Relaxed structures from a DFT study of the reaction BuPO3H2* → BuPO3H2 at a full inhibitor layer of butylphosphonic acid (bound by BuPO3H2 + OH* → PC4H10O3* + H2O; 3.4 per nm²) on amorphous TiO2 with 4.1 OH per nm²

They can include metastable forms and reference structures, such as a clean host or a free molecule. Learned potentials proposed many of the starting structures, and made any amorphous part.

A slab (C16H40O82P4Ti36), relaxed in r2SCAN+rVV10 with the first 47 atoms held:
178
Lattice="13 0 0 -6.5 11.2583 0 0 0 32.5" pbc="T T F"
O 7.145 3.862 6
O -3.152 5.491 6.403
O 4.19 3.112 6.476
O 3.922 0.177 6.751
Ti 8.773 4.061 6.781
O -2.293 8.465 6.923
O 9.6 2.466 7.042
Ti 5.65 3.967 7.07
Ti -2.344 6.75 7.476
Ti 3.905 1.723 7.724
O 5.365 5.664 7.66
Ti -2.189 10.043 7.885
O -0.652 6.258 7.987
Ti 9.406 1.253 8.396
O 8.118 4.448 8.43
O 4.618 8.38 8.356
O 4.009 11.092 8.418
O 5.609 2.754 8.466
O 7.615 0.843 8.588
O 2.293 1.978 8.579
O -0.467 9.516 8.633
O -3.709 9.711 8.83
Ti 5.281 6.845 9.042
O 4.681 0.531 9.054
O -3.212 6.684 9.059
O 7.301 7.459 9.077
O 1.489 4.777 9.332
O 6.505 10.214 9.358
Ti 4.756 9.804 9.48
Ti 6.247 1.338 9.596
Ti 8.244 5.801 9.605
Ti 0.101 5.889 9.558
Ti -5.105 9.102 9.731
O 9.809 2.031 9.945
O 3.756 6.204 9.909
Ti 1.299 1.832 10.098
Ti 0.307 9.35 10.187
O 2.165 9.78 10.227
O -0.526 1.768 10.281
O 6.402 5.481 10.282
O 0.693 7.411 10.531
Ti 2.87 4.807 10.566
O -1.097 5.112 10.661
O 4.293 3.589 10.766
O 5.373 8.192 10.752
O -0.17 11.157 10.923
O 1.778 0.325 10.963
O 6.786 2.569 11.099
O 8.884 5.02 11.145
Ti 10.993 1.419 11.199
O 1.813 3.082 11.345
O -1.381 8.974 11.3
O 4.359 10.725 11.269
Ti 5.819 4.255 11.438
O -4.411 8.78 11.444
Ti -2.462 4.942 11.818
Ti 2.649 10.141 11.946
O 10.699 3.05 12.132
O 1.986 5.542 12.096
O 8.762 0.718 12.197
O 4.708 5.614 12.314
Ti 1.531 7.31 12.276
O 3.121 8.18 12.344
Ti -2.856 8.574 12.32
Ti 5.087 7.551 12.394
O 0.914 9.343 12.415
O -2.502 6.76 12.498
Ti -0.735 10.434 12.633
Ti 2.167 0.099 12.744
Ti 7.46 1.858 12.726
O -2.684 10.574 12.774
O 6.831 7.078 12.942
O 11.934 1.174 13.083
Ti 1.935 3.388 13.22
O 6.211 0.776 13.408
O 6.328 3.958 13.363
O 5.474 9.079 13.442
O 2.25 1.652 13.613
O -2.124 4.774 13.738
O -5.526 10.396 13.687
Ti -1.379 3.005 13.821
O 0.44 6.816 13.8
O 0.328 3.697 13.934
H 0.16 5.885 13.854
Ti 7.354 8.451 13.964
Ti 5.288 10.842 14.041
Ti 4.792 5.025 14.124
O -3.767 8.172 14.063
O -1.093 9.202 14.091
O 8.375 2.626 14.175
O 3.278 4.079 14.229
O 3.466 10.636 14.244
Ti -2.96 6.387 14.408
O 4.368 6.79 14.461
O 8.568 5.457 14.979
Ti 7.379 4.101 15.172
Ti -0.279 8.111 15.198
O 1.495 8.749 15.181
H 4.65 0.089 15.286
O 10.85 2.447 15.298
O -1.647 6.839 15.501
O 5.943 5.26 15.642
O 6.792 8.038 15.648
O 6.007 2.639 15.741
Ti 9.17 1.894 15.783
O 5.748 11.127 15.79
O 7.582 0.638 15.906
Ti 2.764 9.769 15.902
H -4.348 11.01 15.941
Ti 5.265 7.208 16.051
C 4.846 0.279 16.343
O 4.087 8.664 16.255
P 6.282 1.314 16.422
H 3.378 1.853 16.489
O 8.419 3.237 16.615
O 10.035 0.361 16.796
H -1.407 10.58 16.802
C 3.619 0.918 17.004
C -4.09 11.243 16.98
O -0.382 8.648 17.055
P 11.604 0.355 17.171
O 3.301 5.753 17.204
H 2.377 6.038 17.276
H -3.081 9.336 17.345
H 1.554 0.535 17.382
O -0.883 1.637 17.664
O 1.867 9.693 17.668
H -4.785 9.337 17.75
C -3.883 9.951 17.762
O 5.385 6.782 17.932
H 6.009 9.534 17.888
H 3.855 1.173 18.042
O 6.468 1.539 17.995
P 0.691 8.845 18.141
H 7.17 2.187 18.159
H 5.223 3.977 18.379
C 5.344 10.265 18.353
P 4.161 6.07 18.541
O 1.149 7.408 18.539
H 4.392 9.754 18.511
H -3.635 10.16 18.808
H 2.912 3.316 18.934
H 2.055 7.282 19.039
H -0.796 10.392 19.08
C 4.697 4.498 19.186
O 3.354 6.857 19.519
C -0.093 9.679 19.52
H -6.126 11.245 19.519
C 5.924 10.73 19.686
C 3.561 3.644 19.753
H 4.801 1.891 19.881
H 1.395 11.183 19.889
H 5.437 4.729 19.962
H 11.762 0.214 20.144
H 2.406 1.13 20.076
H -0.686 8.928 20.052
H 6.801 8.829 20.161
H 2.94 4.25 20.419
H 2.554 9.058 20.4
C 4.085 2.428 20.511
C 0.872 10.409 20.458
C 6.127 9.553 20.633
H 5.174 9.029 20.769
C 2.968 1.489 20.942
C 1.891 9.508 21.145
H 0.273 10.927 21.215
H 4.647 2.77 21.387
H 3.359 0.619 21.473
H 2.257 1.993 21.602
H 1.376 8.675 21.637
H 3.277 11.086 21.679
H -5.346 10.48 21.86
C 6.687 9.985 21.98
C 2.733 10.269 22.16
H 6.016 10.692 22.474
H 6.827 9.134 22.65
H 3.466 9.618 22.637
H 2.108 10.704 22.944

A slab (C20H51O85P5Ti36), relaxed in r2SCAN+rVV10 with the first 47 atoms held:
197
Lattice="13 0 0 -6.5 11.2583 0 0 0 32.5" pbc="T T F"
O 7.145 3.862 6
O -3.152 5.491 6.403
O 4.19 3.112 6.476
O 3.922 0.177 6.751
Ti 8.773 4.061 6.781
O -2.293 8.465 6.923
O 9.6 2.466 7.042
Ti 5.65 3.967 7.07
Ti -2.344 6.75 7.476
Ti 3.905 1.723 7.724
O 5.365 5.664 7.66
Ti -2.189 10.043 7.885
O -0.652 6.258 7.987
Ti 9.406 1.253 8.396
O 8.118 4.448 8.43
O 4.618 8.38 8.356
O 4.009 11.092 8.418
O 5.609 2.754 8.466
O 7.615 0.843 8.588
O 2.293 1.978 8.579
O -0.467 9.516 8.633
O -3.709 9.711 8.83
Ti 5.281 6.845 9.042
O 4.681 0.531 9.054
O -3.212 6.684 9.059
O 7.301 7.459 9.077
O 1.489 4.777 9.332
O 6.505 10.214 9.358
Ti 4.756 9.804 9.48
Ti 6.247 1.338 9.596
Ti 8.244 5.801 9.605
Ti 0.101 5.889 9.558
Ti -5.105 9.102 9.731
O 9.809 2.031 9.945
O 3.756 6.204 9.909
Ti 1.299 1.832 10.098
Ti 0.307 9.35 10.187
O 2.165 9.78 10.227
O -0.526 1.768 10.281
O 6.402 5.481 10.282
O 0.693 7.411 10.531
Ti 2.87 4.807 10.566
O -1.097 5.112 10.661
O 4.293 3.589 10.766
O 5.373 8.192 10.752
O -0.17 11.157 10.923
O 1.778 0.325 10.963
O 6.795 2.566 11.09
O 8.89 5.025 11.147
Ti 10.994 1.422 11.204
O -1.388 8.976 11.31
O 4.359 10.723 11.276
O 1.817 3.08 11.35
Ti 5.827 4.244 11.426
O -4.394 8.777 11.434
Ti -2.457 4.949 11.827
Ti 2.634 10.154 11.93
O 10.72 3.055 12.133
O 2.004 5.549 12.096
O 8.767 0.729 12.195
O 4.737 5.626 12.32
Ti 1.542 7.314 12.276
O 3.125 8.198 12.346
Ti -2.861 8.572 12.343
Ti 5.083 7.568 12.395
O 0.913 9.346 12.41
O -2.495 6.759 12.524
Ti -0.745 10.437 12.631
Ti 2.139 0.064 12.746
Ti 7.465 1.876 12.734
O -2.697 10.579 12.782
O 6.81 7.095 12.984
O 11.953 1.17 13.086
Ti 1.95 3.355 13.222
O 6.345 3.92 13.337
O 6.228 0.779 13.408
O 5.422 9.075 13.501
O 2.208 1.617 13.622
O -5.535 10.351 13.706
Ti -1.352 3.017 13.825
O -2.119 4.769 13.751
O 0.492 6.843 13.823
O 0.354 3.71 13.941
H 0.236 5.907 13.908
Ti 4.826 4.982 14.104
O -3.79 8.154 14.09
Ti 7.325 8.424 14.067
O -1.099 9.219 14.081
Ti 5.271 10.848 14.059
O 8.419 2.632 14.173
O 3.339 4.002 14.201
O 3.467 10.757 14.344
Ti -2.94 6.379 14.439
O 4.277 6.751 14.489
O 8.567 5.463 14.982
Ti 7.41 4.097 15.179
Ti -0.266 8.148 15.202
O 1.51 8.837 15.171
H 4.669 0.185 15.264
O 10.922 2.437 15.316
O -1.609 6.889 15.475
O 5.945 5.226 15.602
O 6.057 2.611 15.726
O 6.712 7.978 15.721
Ti 9.23 1.909 15.778
O 5.792 11.083 15.816
O 7.655 0.622 15.919
H -4.324 11.134 15.919
Ti 5.095 7.215 16.033
Ti 2.706 9.848 15.964
C 4.902 0.275 16.327
O 4.055 8.721 16.283
P 6.343 1.3 16.422
O 8.445 3.226 16.612
H 3.464 1.848 16.69
H -1.349 10.54 16.691
O 10.123 0.45 16.9
O -0.391 8.741 17.015
H -3.026 9.255 17.016
C -4.022 11.203 16.97
C 3.702 0.853 17.083
P 11.689 0.35 17.175
O 2.543 5.09 17.401
H 1.645 0.437 17.483
O -2.091 4.862 17.458
H -4.716 9.206 17.459
C -3.809 9.807 17.542
O -0.665 1.604 17.622
H 1.679 4.713 17.73
O 4.636 6.387 17.711
O 1.833 9.745 17.71
H 0.029 3.079 17.825
O 6.528 1.551 17.992
H 3.964 0.974 18.138
H 7.244 2.19 18.136
H 6.266 9.716 18.088
O 0.218 3.981 18.206
P 0.618 8.926 18.18
H 4.542 9.656 18.402
C 5.41 10.316 18.414
H 4.961 3.646 18.452
P 3.595 5.56 18.46
P -1.213 4.634 18.614
H -3.527 9.85 18.599
O 1.005 7.558 18.709
H -0.849 10.618 18.961
H 2.728 2.761 19.06
H -0.154 6.53 19.09
H 9.068 3.904 19.228
C 4.368 4.152 19.222
H 2.139 6.964 19.268
H 11.171 2.519 19.4
O -0.789 5.87 19.484
C -0.243 9.854 19.453
O 2.932 6.356 19.598
H 0.016 0.269 19.818
C -1.911 3.518 19.835
C 5.649 10.86 19.821
C 3.35 3.195 19.851
H -0.932 9.145 19.925
H 7.78 0.011 19.984
H 4.804 1.617 20.037
H 5.065 4.54 19.973
H 11.296 0.215 20.135
H 2.535 0.553 20.219
C 9.631 3.825 20.165
H 6.958 2.988 20.444
H 2.669 3.751 20.504
H 2.307 9.096 20.521
H 6.667 9.084 20.471
C 0.678 10.506 20.486
H 9.146 1.775 20.552
C 4.017 2.076 20.644
H -1.283 3.538 20.73
H 9.549 4.8 20.657
C 5.858 9.733 20.826
H 4.959 9.107 20.859
C 3.014 1.019 21.085
C 9.024 2.744 21.052
C 1.598 9.541 21.227
H 0.05 11.036 21.212
C 7.554 2.977 21.36
H 4.521 2.505 21.517
H 1.011 8.71 21.631
H 3.49 0.229 21.669
H 2.224 1.461 21.697
H 7.404 3.936 21.862
H 7.147 2.194 22.003
H 9.595 2.674 21.985
H 2.976 11.049 21.951
C 6.188 10.251 22.219
H -5.877 10.815 22.211
C 2.366 10.233 22.344
H 5.403 10.916 22.587
H 6.296 9.435 22.936
H 3.033 9.54 22.86
H 1.685 10.658 23.086
